Relaxed structures from a DFT study of these cases:
- dimethylbis(methylcyclopentadienyl)hafnium adsorbed on a full inhibitor layer of aniline (bound by aniline → C6H6N* + ½ H2; 2.0 per nm²) on bare W(110)
- the reaction Hf(MeCp)2Me2 → C14H19Hf* + H* (by C-H scission; Hf(MeCp)2Me2 = dimethylbis(methylcyclopentadienyl)hafnium) at a full inhibitor layer of aniline (bound by aniline → C6H6N* + ½ H2; 2.0 per nm²) on bare W(110)
- dimethylbis(methylcyclopentadienyl)hafnium adsorbed on a full inhibitor layer of aniline (bound by aniline → C6H6N* + ½ H2; 2.0 per nm²), less one molecule per cell, on bare W(110)
- the reaction Hf(MeCp)2Me2 → C14H19Hf* + H* (by C-H scission; Hf(MeCp)2Me2 = dimethylbis(methylcyclopentadienyl)hafnium) at a full inhibitor layer of aniline (bound by aniline → C6H6N* + ½ H2; 2.0 per nm²), less one molecule per cell, on bare W(110)

They can include metastable forms and reference structures, such as a clean host or a free molecule. Learned potentials proposed many of the starting structures, and made any amorphous part.

A slab (C32H38HfN3W84), relaxed in r2SCAN+rVV10 with the first 42 atoms held:
158
Lattice="12.9382 0 0 -5.9863 11.47 0 0 0 27.5" pbc="T T F"
W 3.862 0.273 6
W 11.586 0.819 6
W 6.373 1.365 6
W 1.159 1.912 6
W 8.883 2.458 6
W 3.669 3.004 6
W -1.545 3.55 6
W 6.179 4.096 6
W 0.965 4.643 6
W 8.69 5.189 6
W 3.476 5.735 6
W -1.738 6.281 6
W 5.986 6.827 6
W 0.772 7.374 6
W 8.497 7.92 6
W 3.283 8.466 6
W -1.931 9.012 6
W 5.793 9.558 6
W 0.579 10.104 6
W -4.635 10.651 6
W 3.09 11.197 6
W 0 0 8.235
W 7.724 0.546 8.235
W 2.51 1.092 8.235
W 10.235 1.639 8.235
W 5.021 2.185 8.235
W -0.193 2.731 8.235
W 7.531 3.277 8.235
W 2.317 3.823 8.235
W 10.042 4.37 8.235
W 4.828 4.916 8.235
W -0.386 5.462 8.235
W 7.338 6.008 8.235
W 2.124 6.554 8.235
W -3.09 7.101 8.235
W 4.635 7.647 8.235
W -0.579 8.193 8.235
W 7.145 8.739 8.235
W 1.931 9.285 8.235
W -3.283 9.832 8.235
W 4.441 10.378 8.235
W -0.772 10.924 8.235
W 6.376 1.34 10.444
W 8.872 2.475 10.439
W -1.714 6.274 10.444
W 8.48 7.946 10.449
W 3.85 0.263 10.498
W 11.588 0.835 10.477
W 1.173 1.909 10.506
W 3.688 3.009 10.508
W -1.562 3.545 10.479
W 6.182 4.081 10.467
W 0.941 4.632 10.451
W 8.693 5.213 10.458
W 3.479 5.723 10.478
W 5.967 6.81 10.485
W 0.784 7.397 10.463
W 3.302 8.481 10.469
W -1.955 8.994 10.483
W 5.794 9.58 10.491
W 0.567 10.087 10.467
W -4.637 10.666 10.477
W 3.094 11.192 10.486
W 7.509 3.277 12.534
W 7.674 0.532 12.58
W -0.429 5.454 12.632
W 2.149 6.587 12.565
W -3.098 7.004 12.618
W 7.157 8.716 12.595
W -0.739 10.874 12.597
W 2.563 1.058 12.712
W 10.157 1.651 12.701
W 5.037 2.136 12.688
W 2.236 3.926 12.714
W 10.082 4.375 12.698
W 7.375 5.966 12.651
W 4.688 7.634 12.651
W -0.515 8.16 12.659
W 4.493 10.366 12.673
W 0.028 0.027 12.754
W -0.187 2.757 12.751
W 4.96 4.889 12.827
W 1.98 9.284 12.779
W -3.279 9.867 12.796
N 3.766 1.866 14.407
N 9.979 3.102 14.449
N -0.547 6.886 14.394
C 8.659 7.138 14.537
C 3.782 3.282 14.64
C 2.606 5.452 14.568
C 3.993 6.064 14.567
C -1.835 7.456 14.603
C -4.422 8.621 14.588
C 10.974 2.14 14.724
C 5.527 11.173 14.709
C 10.494 0.762 14.783
C 2.52 3.988 14.823
C -2.961 6.568 14.764
H 4.054 7.142 14.818
C 0.362 1.423 14.885
C -0.573 2.532 14.912
H 9.106 2.897 14.925
H 7.813 6.535 14.908
C -1.975 8.893 14.858
C 12.899 0.047 14.958
C 5.033 3.893 15.016
H 7.542 8.961 14.971
C -3.288 9.448 14.993
C 5.114 5.296 15.085
H 1.845 5.999 15.137
H 0.138 7.122 15.108
C 1.975 9.306 15.07
H 5.243 10.181 15.064
H 4.132 1.317 15.18
H 1.373 1.626 15.22
H -2.816 5.587 15.202
H 2.646 10.18 15.209
H 5.861 3.267 15.334
H 0.917 9.51 15.262
H 9.604 0.562 15.374
H 2.373 8.358 15.433
H -1.154 9.399 15.351
H -0.356 3.403 15.524
H 5.968 5.791 15.524
H -5.375 10.823 15.47
H 7.609 1.094 15.585
H 1.82 3.624 15.571
H -3.43 10.324 15.614
H -0.586 11.162 15.858
H 4.659 8.704 16.259
C 7.247 0.707 16.535
C 0.06 11.441 16.68
H -0.529 8.383 17.234
C 4.238 8.91 17.233
H 9.717 1.787 17.316
Hf 1.909 9.87 17.358
H 0.786 7.256 17.586
H 4.793 11.039 17.578
H 3.265 6.98 17.745
C 7.821 0.893 17.815
C 0.395 8.256 17.808
C 4.294 10.144 17.922
C 3.502 7.999 18.017
C -0.118 11.151 18.049
C 9.001 1.75 18.139
H 8.67 2.775 18.329
H -0.932 10.594 18.482
C 6.972 0.232 18.747
H 0.096 8.244 18.862
H 9.522 1.406 19.033
C 3.12 8.645 19.223
C 3.613 9.97 19.156
H 7.122 0.201 19.817
H 3.504 10.713 19.931
H 1.818 7.168 20.073
C 2.431 8.012 20.386
H 1.792 8.724 20.912
H 3.169 7.641 21.102

A slab (C32H38HfN3W84), relaxed in r2SCAN+rVV10 with the first 42 atoms held:
158
Lattice="12.9382 0 0 -5.9863 11.47 0 0 0 27.5" pbc="T T F"
W 3.862 0.273 6
W 11.586 0.819 6
W 6.373 1.365 6
W 1.159 1.912 6
W 8.883 2.458 6
W 3.669 3.004 6
W -1.545 3.55 6
W 6.179 4.096 6
W 0.965 4.643 6
W 8.69 5.189 6
W 3.476 5.735 6
W -1.738 6.281 6
W 5.986 6.827 6
W 0.772 7.374 6
W 8.497 7.92 6
W 3.283 8.466 6
W -1.931 9.012 6
W 5.793 9.558 6
W 0.579 10.104 6
W -4.635 10.651 6
W 3.09 11.197 6
W 0 0 8.235
W 7.724 0.546 8.235
W 2.51 1.092 8.235
W 10.235 1.639 8.235
W 5.021 2.185 8.235
W -0.193 2.731 8.235
W 7.531 3.277 8.235
W 2.317 3.823 8.235
W 10.042 4.37 8.235
W 4.828 4.916 8.235
W -0.386 5.462 8.235
W 7.338 6.008 8.235
W 2.124 6.554 8.235
W -3.09 7.101 8.235
W 4.635 7.647 8.235
W -0.579 8.193 8.235
W 7.145 8.739 8.235
W 1.931 9.285 8.235
W -3.283 9.832 8.235
W 4.441 10.378 8.235
W -0.772 10.924 8.235
W 6.376 1.341 10.444
W 8.872 2.476 10.439
W -1.715 6.273 10.445
W 8.479 7.946 10.449
W 3.853 0.261 10.499
W 11.591 0.833 10.477
W 1.175 1.907 10.506
W 3.689 3.009 10.508
W -1.562 3.545 10.478
W 6.181 4.082 10.467
W 0.942 4.63 10.45
W 8.692 5.214 10.456
W 3.478 5.723 10.479
W 5.963 6.814 10.486
W 0.779 7.389 10.459
W 3.296 8.485 10.476
W -1.956 8.995 10.483
W 5.794 9.58 10.493
W 0.573 10.084 10.473
W -4.636 10.665 10.479
W 3.097 11.2 10.481
W 7.509 3.277 12.532
W 7.679 0.538 12.579
W -0.428 5.451 12.632
W 2.145 6.583 12.566
W -3.101 7.004 12.616
W 7.157 8.718 12.596
W -0.737 10.871 12.6
W 2.565 1.053 12.713
W 10.163 1.652 12.696
W 5.039 2.135 12.686
W 2.233 3.923 12.713
W 10.08 4.373 12.701
W 7.374 5.966 12.65
W 4.684 7.635 12.656
W -0.521 8.153 12.661
W 1.98 9.282 12.713
W 4.49 10.374 12.678
W 0.03 0.026 12.755
W -0.184 2.755 12.75
W 4.958 4.888 12.826
W -3.272 9.862 12.8
N 3.768 1.864 14.404
N 9.965 3.088 14.446
N -0.547 6.881 14.398
C 8.66 7.13 14.534
C 3.781 3.279 14.633
C 2.603 5.445 14.563
C 3.987 6.064 14.567
C -1.835 7.449 14.604
C -4.419 8.613 14.588
C 10.954 2.124 14.73
C 5.515 11.159 14.722
C 10.482 0.745 14.789
C 2.517 3.983 14.82
C -2.961 6.556 14.755
H 4.04 7.141 14.831
C 0.347 1.416 14.889
C -0.591 2.522 14.906
H 9.088 2.886 14.918
H 7.813 6.527 14.907
C -1.975 8.882 14.879
H 2.675 9.898 14.872
C 12.887 0.04 14.96
C 5.031 3.893 15.014
H 7.541 8.952 14.964
C -3.288 9.436 15.002
H 0.932 9.422 15
C 5.108 5.296 15.082
H 1.834 5.992 15.12
H 0.14 7.14 15.103
H 5.232 10.169 15.086
H 4.141 1.319 15.176
H 1.356 1.623 15.224
H -2.816 5.579 15.202
H 9.575 0.53 15.345
H 5.855 3.268 15.343
H -1.153 9.378 15.381
H 7.567 1.083 15.452
H -0.377 3.393 15.519
H 5.96 5.792 15.525
H 2.235 8.272 15.507
C 1.925 9.318 15.459
H -5.384 10.818 15.471
H 1.825 3.621 15.576
H -3.434 10.314 15.619
H -0.642 11.192 15.846
C 7.171 0.829 16.431
H 4.528 8.814 16.543
C 5.958 0.129 16.638
H 9.651 1.961 17.162
H 2.888 6.556 17.173
C 4.111 9.117 17.493
H -0.678 8.694 17.581
Hf 1.782 10.103 17.558
H 4.667 11.272 17.617
C 7.711 1.18 17.691
C 8.894 2.057 17.942
C 5.737 0.031 18.026
H 8.582 3.106 17.966
H 0.621 7.559 17.95
C 4.177 10.415 18.057
C 3.177 6.805 18.197
C 0.25 8.57 18.151
H 4.095 6.25 18.41
C 3.404 8.27 18.376
H -1.078 11.007 18.508
C 6.827 0.659 18.677
H 9.365 1.839 18.901
H 2.402 6.439 18.87
H -0.029 8.595 19.211
C 3.511 10.37 19.308
C 3.026 9.055 19.493
H 6.952 0.764 19.745
H 3.392 11.192 19.997
H 2.456 8.699 20.339

A slab (C32H38HfN3W84), relaxed in r2SCAN+rVV10 with the first 42 atoms held:
158
Lattice="12.9382 0 0 -5.9863 11.47 0 0 0 27.5" pbc="T T F"
W 3.862 0.273 6
W 11.586 0.819 6
W 6.373 1.365 6
W 1.159 1.912 6
W 8.883 2.458 6
W 3.669 3.004 6
W -1.545 3.55 6
W 6.179 4.096 6
W 0.965 4.643 6
W 8.69 5.189 6
W 3.476 5.735 6
W -1.738 6.281 6
W 5.986 6.827 6
W 0.772 7.374 6
W 8.497 7.92 6
W 3.283 8.466 6
W -1.931 9.012 6
W 5.793 9.558 6
W 0.579 10.104 6
W -4.635 10.651 6
W 3.09 11.197 6
W 0 0 8.235
W 7.724 0.546 8.235
W 2.51 1.092 8.235
W 10.235 1.639 8.235
W 5.021 2.185 8.235
W -0.193 2.731 8.235
W 7.531 3.277 8.235
W 2.317 3.823 8.235
W 10.042 4.37 8.235
W 4.828 4.916 8.235
W -0.386 5.462 8.235
W 7.338 6.008 8.235
W 2.124 6.554 8.235
W -3.09 7.101 8.235
W 4.635 7.647 8.235
W -0.579 8.193 8.235
W 7.145 8.739 8.235
W 1.931 9.285 8.235
W -3.283 9.832 8.235
W 4.441 10.378 8.235
W -0.772 10.924 8.235
W 8.865 2.471 10.443
W -1.716 6.271 10.439
W 8.479 7.948 10.444
W 3.853 0.26 10.504
W 11.589 0.835 10.472
W 6.37 1.336 10.452
W 1.173 1.909 10.497
W 3.689 3.011 10.501
W -1.563 3.547 10.475
W 6.183 4.083 10.457
W 0.948 4.635 10.451
W 8.69 5.214 10.451
W 3.48 5.721 10.477
W 5.966 6.812 10.484
W 0.786 7.389 10.466
W 3.298 8.474 10.48
W -1.95 9.003 10.479
W 5.791 9.584 10.485
W 0.58 10.09 10.493
W -4.637 10.665 10.468
W 3.089 11.188 10.491
W 7.5 3.275 12.53
W 7.701 0.557 12.636
W -0.43 5.456 12.633
W 7.367 5.971 12.645
W 2.111 6.596 12.622
W -3.102 6.994 12.604
W 4.694 7.653 12.634
W -0.565 8.136 12.639
W 7.158 8.724 12.589
W 0.035 0.03 12.738
W 2.553 1.054 12.694
W 10.163 1.646 12.697
W 5.021 2.164 12.655
W -0.18 2.758 12.743
W 2.242 3.932 12.711
W 10.076 4.369 12.698
W 4.498 10.379 12.682
W -0.71 10.827 12.652
W 4.96 4.912 12.81
W 1.969 9.322 12.791
W -3.273 9.872 12.786
H 1.969 7.91 13.99
N 3.752 1.809 14.368
N 10.01 3.095 14.435
N -0.58 6.876 14.397
C 8.628 7.157 14.515
C 1.259 10.683 14.513
C 3.778 3.212 14.637
C 2.608 5.384 14.593
C 3.982 6.015 14.608
C -1.861 7.455 14.595
C -4.448 8.643 14.575
H 7.622 0.287 14.663
C 11.01 2.134 14.699
C 5.571 11.169 14.708
C 10.531 0.75 14.764
C 2.526 3.921 14.818
C -2.995 6.578 14.753
C -1.992 8.899 14.812
H 0.151 10.818 14.779
C -0.001 0.059 14.946
C 0.394 1.433 14.868
C -0.542 2.54 14.901
H 9.145 2.895 14.924
H 7.783 6.559 14.899
H 4.035 7.068 14.912
C 5.037 3.83 14.97
H 0.131 7.199 15.047
H 7.529 8.985 14.987
C -3.3 9.458 14.968
H 4.081 1.199 15.109
C 5.112 5.234 15.068
H 5.313 10.179 15.078
H 1.407 1.635 15.194
H -2.86 5.602 15.205
H 1.835 5.892 15.172
H 9.634 0.547 15.344
H 5.877 3.217 15.266
H 3.649 9.083 15.285
H -1.167 9.413 15.278
H -5.325 10.838 15.444
H -0.335 3.403 15.527
H 5.967 5.716 15.519
H 1.815 3.548 15.55
H -3.425 10.33 15.598
H 7.774 2.018 15.903
C 3.426 9.067 16.345
H 5.29 1.207 16.399
H 1.998 7.369 16.494
C 7.449 1.539 16.816
Hf 1.51 10.489 16.926
C 2.529 8.179 16.972
C 6.124 1.112 17.073
H -0.361 8.311 17.098
H 4.575 10.792 17.163
H 10.234 1.73 17.256
H -1.269 9.817 17.283
C 3.87 9.991 17.32
C -0.326 9.32 17.525
C 8.249 1.242 17.944
C 9.659 1.673 18.181
C 2.435 8.513 18.345
C 6.091 0.551 18.363
C 3.255 9.643 18.55
H 9.667 2.67 18.632
H -0.325 9.191 18.613
H 5.228 0.129 18.851
C 7.397 0.611 18.892
H 10.176 1.002 18.869
H 0.851 7.218 18.991
C 1.717 7.739 19.397
H 3.414 10.134 19.498
H 2.388 6.985 19.82
H 7.696 0.271 19.872
H 1.382 8.378 20.215

A slab (C32H38HfN3W84), relaxed in r2SCAN+rVV10 with the first 42 atoms held:
158
Lattice="12.9382 0 0 -5.9863 11.47 0 0 0 27.5" pbc="T T F"
W 3.862 0.273 6
W 11.586 0.819 6
W 6.373 1.365 6
W 1.159 1.912 6
W 8.883 2.458 6
W 3.669 3.004 6
W -1.545 3.55 6
W 6.179 4.096 6
W 0.965 4.643 6
W 8.69 5.189 6
W 3.476 5.735 6
W -1.738 6.281 6
W 5.986 6.827 6
W 0.772 7.374 6
W 8.497 7.92 6
W 3.283 8.466 6
W -1.931 9.012 6
W 5.793 9.558 6
W 0.579 10.104 6
W -4.635 10.651 6
W 3.09 11.197 6
W 0 0 8.235
W 7.724 0.546 8.235
W 2.51 1.092 8.235
W 10.235 1.639 8.235
W 5.021 2.185 8.235
W -0.193 2.731 8.235
W 7.531 3.277 8.235
W 2.317 3.823 8.235
W 10.042 4.37 8.235
W 4.828 4.916 8.235
W -0.386 5.462 8.235
W 7.338 6.008 8.235
W 2.124 6.554 8.235
W -3.09 7.101 8.235
W 4.635 7.647 8.235
W -0.579 8.193 8.235
W 7.145 8.739 8.235
W 1.931 9.285 8.235
W -3.283 9.832 8.235
W 4.441 10.378 8.235
W -0.772 10.924 8.235
W 8.864 2.47 10.443
W 0.947 4.635 10.449
W -1.719 6.271 10.436
W 8.477 7.948 10.444
W 3.85 0.262 10.506
W 11.592 0.835 10.472
W 6.375 1.33 10.455
W 1.176 1.911 10.504
W 3.689 3.013 10.503
W -1.564 3.547 10.473
W 6.182 4.081 10.462
W 8.688 5.212 10.451
W 3.481 5.721 10.476
W 5.966 6.81 10.486
W 0.782 7.389 10.459
W 3.3 8.473 10.475
W -1.952 9.007 10.479
W 5.792 9.585 10.484
W 0.581 10.088 10.486
W -4.636 10.669 10.473
W 3.091 11.186 10.492
W 7.497 3.27 12.538
W 7.712 0.55 12.648
W 5.041 2.155 12.647
W -0.437 5.455 12.629
W 7.363 5.97 12.643
W 2.101 6.596 12.614
W -3.108 6.995 12.602
W 4.69 7.657 12.632
W -0.57 8.13 12.629
W 7.156 8.728 12.59
W 0.036 0.035 12.741
W 2.571 1.063 12.711
W 10.17 1.645 12.689
W -0.18 2.764 12.743
W 2.234 3.942 12.72
W 10.069 4.367 12.695
W 4.499 10.377 12.684
W -0.699 10.821 12.66
W 4.945 4.902 12.822
W 1.968 9.308 12.774
W -3.267 9.875 12.791
H 1.962 7.909 13.98
N 3.795 1.889 14.375
N 9.983 3.088 14.435
N -0.594 6.874 14.379
C 8.617 7.153 14.509
C 1.173 10.592 14.474
C 3.796 3.301 14.618
C 2.576 5.44 14.594
C 3.952 6.08 14.577
C -1.874 7.451 14.588
C -4.464 8.639 14.575
H 0.056 10.814 14.648
H 7.609 0.156 14.703
C 10.991 2.14 14.709
C 5.575 11.179 14.717
C 10.53 0.756 14.766
C 2.52 3.974 14.821
C -3.006 6.575 14.75
H 4 7.15 14.839
C -2.009 8.896 14.805
C 0.001 0.08 14.947
C 0.385 1.457 14.87
C -0.563 2.553 14.901
H 9.104 2.852 14.89
H 7.772 6.549 14.886
C 5.03 3.935 15.012
H 0.118 7.184 15.034
H 7.514 8.981 14.99
C -3.317 9.45 14.974
H 4.153 1.333 15.144
C 5.085 5.334 15.084
H 5.326 10.195 15.105
H 1.396 1.67 15.196
H -2.873 5.596 15.197
H 1.813 5.943 15.193
H 9.611 0.553 15.303
H 5.876 3.338 15.32
H 3.67 9.215 15.336
H -1.185 9.408 15.28
H -0.356 3.425 15.514
H 5.93 5.844 15.525
H -5.323 10.864 15.455
H 1.844 3.592 15.582
H -3.45 10.32 15.604
H 6.427 1.481 15.775
C 3.46 9.221 16.399
H -1.626 11.335 16.425
C 6.278 0.983 16.724
H 2.532 7.222 16.694
Hf 1.242 10.144 16.897
H 8.892 2.03 16.983
H 0.12 7.465 16.989
C 5.194 0.136 17.058
C 2.827 8.177 17.103
H 4.137 11.234 17.093
H -1.22 8.604 17.171
C 3.645 10.299 17.302
C -0.167 8.438 17.402
C 7.181 1.013 17.814
C 8.39 1.882 17.941
H 8.107 2.869 18.317
C 2.642 8.577 18.45
C -0.577 11.12 18.365
H -0.118 8.313 18.489
H 9.117 1.462 18.638
C 3.139 9.892 18.561
C 6.631 0.176 18.826
H -1.22 10.44 18.9
H 1.518 6.91 19.198
H 3.166 10.475 19.47
C 2.138 7.727 19.566
H 7.064 0.004 19.8
H 2.982 7.286 20.105
H 1.555 8.303 20.287

A slab (C26H32HfN2W84), relaxed in r2SCAN+rVV10 with the first 42 atoms held:
145
Lattice="12.9382 0 0 -5.9863 11.47 0 0 0 27.5" pbc="T T F"
W 3.862 0.273 6
W 11.586 0.819 6
W 6.373 1.365 6
W 1.159 1.912 6
W 8.883 2.458 6
W 3.669 3.004 6
W -1.545 3.55 6
W 6.179 4.096 6
W 0.965 4.643 6
W 8.69 5.189 6
W 3.476 5.735 6
W -1.738 6.281 6
W 5.986 6.827 6
W 0.772 7.374 6
W 8.497 7.92 6
W 3.283 8.466 6
W -1.931 9.012 6
W 5.793 9.558 6
W 0.579 10.104 6
W -4.635 10.651 6
W 3.09 11.197 6
W 0 0 8.235
W 7.724 0.546 8.235
W 2.51 1.092 8.235
W 10.235 1.639 8.235
W 5.021 2.185 8.235
W -0.193 2.731 8.235
W 7.531 3.277 8.235
W 2.317 3.823 8.235
W 10.042 4.37 8.235
W 4.828 4.916 8.235
W -0.386 5.462 8.235
W 7.338 6.008 8.235
W 2.124 6.554 8.235
W -3.09 7.101 8.235
W 4.635 7.647 8.235
W -0.579 8.193 8.235
W 7.145 8.739 8.235
W 1.931 9.285 8.235
W -3.283 9.832 8.235
W 4.441 10.378 8.235
W -0.772 10.924 8.235
W 6.377 1.33 10.445
W 8.871 2.477 10.442
W 0.767 7.379 10.445
W 3.852 0.279 10.488
W 11.591 0.821 10.473
W 1.166 1.911 10.503
W 3.681 3.015 10.5
W -1.561 3.546 10.479
W 6.189 4.085 10.467
W 0.931 4.63 10.452
W 8.701 5.2 10.464
W 3.48 5.723 10.468
W -1.742 6.277 10.458
W 5.974 6.815 10.485
W 8.487 7.937 10.474
W 3.302 8.487 10.477
W -1.952 9.024 10.463
W 5.8 9.574 10.497
W 0.579 10.073 10.461
W -4.627 10.666 10.473
W 3.088 11.182 10.483
W 7.496 3.228 12.527
W 2.174 6.534 12.541
W 7.666 0.497 12.602
W 7.181 8.71 12.607
W -0.774 10.918 12.622
W 2.54 1.103 12.674
W 10.158 1.645 12.657
W 5.034 2.155 12.682
W 2.224 3.917 12.718
W 10.068 4.4 12.744
W -0.421 5.454 12.65
W 7.402 5.978 12.663
W -3.094 7.137 12.673
W 4.684 7.646 12.653
W -0.539 8.123 12.667
W 1.927 9.243 12.702
W -3.226 9.797 12.742
W 4.431 10.378 12.728
W -5.947 11.457 12.724
W -0.203 2.736 12.756
W 4.973 4.884 12.796
N 3.791 1.903 14.398
N 9.942 2.965 14.414
H 1.886 8.009 14.382
H 0.296 5.882 14.459
C 9.207 5.999 14.491
C 4.063 6.075 14.538
C 3.834 3.311 14.611
C 2.68 5.473 14.595
C -0.17 6.931 14.552
C 0.746 8.151 14.564
H -1.076 11.065 14.552
C 10.467 0.639 14.728
C 10.964 2.026 14.66
H 9.62 4.976 14.678
H 8.087 5.87 14.673
C -2.088 10.497 14.663
C 5.502 11.063 14.726
C 2.58 4.013 14.824
H 4.131 7.158 14.798
C 0.339 1.324 14.927
C -0.593 2.433 14.916
H 9.079 2.733 14.902
C 5.099 3.909 14.977
C 5.191 5.311 15.033
C 6.873 11.436 14.953
H 5.221 10.072 15.094
H 4.182 1.371 15.171
H 1.986 6.018 15.234
H -5.367 10.67 15.23
H -2.688 11.24 15.19
H 9.562 0.465 15.307
H 1.353 1.533 15.254
H 5.92 3.273 15.293
Hf -2.762 8.241 15.345
H 6.05 5.822 15.437
H 9.491 6.301 15.544
H -1.624 9.905 15.52
H -0.408 3.282 15.568
H 1.907 3.641 15.594
H 0.978 10.872 15.674
C -0.922 6.956 15.857
C 0.541 8.788 15.862
H 7.093 8.467 16.122
H 2.335 9.896 16.171
H -1.118 6.004 16.346
C 1.253 10.012 16.301
C -0.354 8.061 16.608
H 7.431 5.687 16.724
C 8.032 8.488 16.662
H -4.331 10.657 16.665
C -4.111 9.638 16.931
C 8.645 7.38 17.31
H 1.043 10.244 17.347
C 8.093 6.009 17.524
H 8.89 5.269 17.623
H -0.561 8.281 17.645
C -2.995 9.233 17.684
C -3.099 7.841 17.901
H -2.207 9.882 18.035
H 7.511 5.991 18.45
H -2.406 7.219 18.449

A slab (C26H32HfN2W84), relaxed in r2SCAN+rVV10 with the first 42 atoms held:
145
Lattice="12.9382 0 0 -5.9863 11.47 0 0 0 27.5" pbc="T T F"
W 3.862 0.273 6
W 11.586 0.819 6
W 6.373 1.365 6
W 1.159 1.912 6
W 8.883 2.458 6
W 3.669 3.004 6
W -1.545 3.55 6
W 6.179 4.096 6
W 0.965 4.643 6
W 8.69 5.189 6
W 3.476 5.735 6
W -1.738 6.281 6
W 5.986 6.827 6
W 0.772 7.374 6
W 8.497 7.92 6
W 3.283 8.466 6
W -1.931 9.012 6
W 5.793 9.558 6
W 0.579 10.104 6
W -4.635 10.651 6
W 3.09 11.197 6
W 0 0 8.235
W 7.724 0.546 8.235
W 2.51 1.092 8.235
W 10.235 1.639 8.235
W 5.021 2.185 8.235
W -0.193 2.731 8.235
W 7.531 3.277 8.235
W 2.317 3.823 8.235
W 10.042 4.37 8.235
W 4.828 4.916 8.235
W -0.386 5.462 8.235
W 7.338 6.008 8.235
W 2.124 6.554 8.235
W -3.09 7.101 8.235
W 4.635 7.647 8.235
W -0.579 8.193 8.235
W 7.145 8.739 8.235
W 1.931 9.285 8.235
W -3.283 9.832 8.235
W 4.441 10.378 8.235
W -0.772 10.924 8.235
W 6.375 1.33 10.45
W 8.872 2.475 10.44
W 0.772 7.383 10.448
W -1.949 9.021 10.447
W 3.852 0.277 10.494
W 11.591 0.823 10.474
W 1.166 1.913 10.501
W 3.682 3.015 10.502
W -1.559 3.545 10.476
W 6.19 4.086 10.469
W 0.932 4.636 10.452
W 8.697 5.195 10.46
W 3.481 5.723 10.472
W -1.74 6.276 10.45
W 5.973 6.817 10.49
W 8.482 7.938 10.478
W 3.303 8.488 10.481
W 5.801 9.575 10.5
W 0.577 10.08 10.464
W -4.632 10.669 10.469
W 3.089 11.18 10.485
W 7.499 3.221 12.524
W 2.171 6.53 12.549
W 7.665 0.489 12.606
W -3.078 7.108 12.63
W -0.546 8.141 12.636
W 7.18 8.718 12.634
W -0.779 10.913 12.634
W 0.035 -0.001 12.733
W 2.536 1.108 12.674
W 10.158 1.636 12.656
W 5.03 2.157 12.69
W 2.226 3.919 12.718
W 10.079 4.386 12.72
W -0.422 5.472 12.653
W 7.412 5.984 12.685
W 4.692 7.647 12.661
W 1.934 9.246 12.711
W -3.247 9.809 12.733
W 4.443 10.373 12.729
W -0.201 2.745 12.751
W 4.984 4.892 12.804
N 3.78 1.872 14.409
N 9.914 2.969 14.397
H 1.868 7.969 14.362
C 9.212 5.939 14.463
C 3.828 3.279 14.632
C 2.676 5.452 14.592
H 8.116 5.639 14.632
H 0.147 5.987 14.565
C 4.061 6.056 14.562
C -0.247 7.065 14.563
C 0.752 8.202 14.577
H -1.103 10.887 14.612
C 10.473 0.656 14.737
C 10.945 2.047 14.663
H 9.772 4.986 14.661
C -2.163 10.406 14.667
C 5.525 11.097 14.732
C 2.577 3.99 14.823
H 4.125 7.134 14.833
C 0.327 1.388 14.939
C -0.619 2.477 14.916
H 9.053 2.743 14.892
C 12.878 0.024 14.957
C 5.093 3.878 14.984
C 5.187 5.283 15.05
H 5.248 10.107 15.105
H 4.19 1.327 15.162
H 1.96 5.993 15.211
Hf -3.218 8.226 15.218
H -5.322 10.757 15.239
H -2.71 11.168 15.229
H 9.57 0.465 15.313
H 1.338 1.609 15.263
H 5.917 3.245 15.294
H -0.444 3.343 15.547
H 6.048 5.781 15.47
H 9.434 6.253 15.536
H -1.783 9.7 15.471
H 1.889 3.623 15.582
H 1.287 10.886 15.689
C -1.1 7.267 15.802
C 0.621 8.862 15.882
H 6.757 8.94 15.966
H 2.535 9.769 16.196
H -1.356 6.336 16.316
C 1.471 10.002 16.316
C 7.65 8.728 16.533
C -0.378 8.269 16.588
H 7.514 6.525 16.804
H -4.353 10.727 16.895
C 8.05 7.447 16.976
C -4.328 9.656 17.009
H 1.284 10.262 17.36
H -0.647 8.563 17.595
C -3.682 7.565 17.712
C -3.345 8.938 17.722
H 9.865 5.51 17.905
H -2.491 9.375 18.215
C -2.986 6.461 18.436
H -1.926 6.674 18.576
H 9.51 6.32 19.427
